Relaxed point defects in MgAg (Pm-3m)

Each is one defect in a periodic cell, named by the atoms that it adds and removes. Nearby atoms may have rearranged, and its site needn't be the most stable one. Unless it was free, the lattice is the bulk crystal's, which may come from another functional.

One Mg vacancy (Ag27Mg26), relaxed in LDA:
53
Lattice="9.7049 0 0 0 9.7049 0 0 0 9.7049" pbc="T T T"
Mg 3.267 0 0
Mg 6.438 0 0
Mg 3.212 3.212 0
Mg 6.493 3.212 0
Mg 0 3.267 0
Mg 0 6.438 0
Mg 3.212 6.493 0
Mg 6.493 6.493 0
Ag 1.507 1.507 1.507
Ag 8.198 1.507 1.507
Ag 1.507 8.198 1.507
Ag 8.198 8.198 1.507
Ag 4.852 1.625 1.625
Ag 1.625 4.852 1.625
Ag 4.852 4.852 1.617
Ag 8.08 4.852 1.625
Ag 4.852 8.08 1.625
Mg 3.212 0 3.212
Mg 6.493 0 3.212
Mg 0 3.212 3.212
Mg 3.213 3.213 3.213
Mg 6.491 3.213 3.213
Mg 0 6.493 3.212
Mg 3.213 6.491 3.213
Mg 6.491 6.491 3.213
Mg 0 0 3.267
Ag 1.625 1.625 4.852
Ag 4.852 1.617 4.852
Ag 8.08 1.625 4.852
Ag 1.617 4.852 4.852
Ag 4.852 4.852 4.852
Ag 8.088 4.852 4.852
Ag 1.625 8.08 4.852
Ag 4.852 8.088 4.852
Ag 8.08 8.08 4.852
Mg 0 0 6.438
Mg 3.212 0 6.493
Mg 6.493 0 6.493
Mg 0 3.212 6.493
Mg 3.213 3.213 6.491
Mg 6.491 3.213 6.491
Mg 0 6.493 6.493
Mg 3.213 6.491 6.491
Mg 6.491 6.491 6.491
Ag 4.852 1.625 8.08
Ag 1.625 4.852 8.08
Ag 4.852 4.852 8.088
Ag 8.08 4.852 8.08
Ag 4.852 8.08 8.08
Ag 1.507 1.507 8.198
Ag 8.198 1.507 8.198
Ag 1.507 8.198 8.198
Ag 8.198 8.198 8.198
